Relaxed point defects in Ca4Bi2O9 (P-3c1)

Each is one defect in a periodic cell, named by the atoms that it adds and removes. Nearby atoms may have rearranged, and its site needn't be the most stable one. Unless it was free, the lattice is the bulk crystal's, which may come from another functional.

One Bi vacancy (Bi11Ca24O54, net moment 1 μB), relaxed in r2SCAN:
89
Lattice="-8.6294 -4.9822 0 8.6294 -4.9822 0 0 0 15.1225" pbc="T T T"
Ca -0.088 -6.461 0.256
Ca -2.954 -1.782 0.305
Ca 2.896 -1.678 0.343
O 3.469 -6.782 1.218
O 1.018 -4.657 1.206
O -1.807 -3.562 1.231
O 4.071 -3.557 1.216
O 0.466 -1.555 1.222
O -2.134 -6.751 1.254
O -4.79 -4.77 1.278
O -0.079 -0.299 1.304
O 7.227 -5.26 1.373
Bi 2.859 -4.993 2.121
Bi -2.907 -5.032 2.18
Ca -0.068 -3.311 2.931
Ca -2.841 -8.315 2.954
Ca -5.678 -3.338 3.034
O 2.011 -6.299 3.648
O 4.425 -5.089 3.641
O 2.152 -3.608 3.649
O -3.719 -6.321 3.714
O -1.341 -5.071 3.718
O -3.567 -3.619 3.738
O -6.942 -4.76 4.017
O -1.042 -8.604 4.065
O -0.633 -1.641 4.146
Ca -0.024 -6.731 4.691
Ca -5.841 -6.586 4.673
Ca -2.779 -1.63 4.702
Bi 0.009 -9.957 5.252
Bi 2.867 -4.982 5.286
Bi -2.87 -4.985 5.354
O 3.897 -6.545 6.146
O 3.708 -3.313 6.146
O -4.693 -5.214 6.247
O 1.007 -5.087 6.159
O -1.768 -6.438 6.273
O -2.187 -3.3 6.288
O 0.68 -8.234 6.351
O 6.805 -5.261 6.364
O 1.181 -1.408 6.373
Ca -2.777 -8.339 7.116
Ca -5.833 -3.394 7.131
Ca -0.023 -3.189 7.096
Ca 0.02 -6.598 7.866
Ca 5.708 -6.638 7.873
Ca 2.9 -1.69 7.869
O -3.624 -6.697 8.868
O 2.111 -6.685 8.883
O -1.008 -4.762 8.875
O 4.727 -4.782 8.881
O -4.005 -3.466 8.876
O 1.774 -3.461 8.88
O -1.07 -8.386 8.954
O -6.739 -4.832 8.961
O -0.831 -1.699 8.958
Bi -0.004 -9.954 9.744
Bi -2.877 -4.974 9.686
Bi 2.867 -4.975 9.739
Ca -2.899 -8.287 10.418
Ca 2.884 -8.295 10.43
Ca -0.007 -3.323 10.424
O -2.111 -6.33 11.336
O -4.437 -4.985 11.331
O -2.113 -3.642 11.319
O 0.826 -8.649 11.407
O 3.634 -6.317 11.353
O 1.318 -4.972 11.352
O 7.076 -4.891 11.397
O 3.644 -3.635 11.358
O 0.711 -1.356 11.398
Ca 5.763 -6.612 12.149
Ca 0.005 -6.664 12.156
Ca 2.839 -1.65 12.184
Bi -2.887 -4.988 12.847
Bi -0.014 -9.954 12.938
Bi 2.862 -4.975 12.918
O -1.026 -5.179 13.745
O -3.612 -3.266 13.744
O -4.008 -6.463 13.788
O 1.746 -6.5 13.793
O 4.728 -5.202 13.802
O 2.105 -3.25 13.797
O -1.157 -1.479 13.818
O -0.703 -8.255 13.93
O -6.81 -5.19 13.896
Ca -5.666 -3.327 14.607
Ca -2.922 -8.252 14.656
Ca -0.058 -3.315 14.655
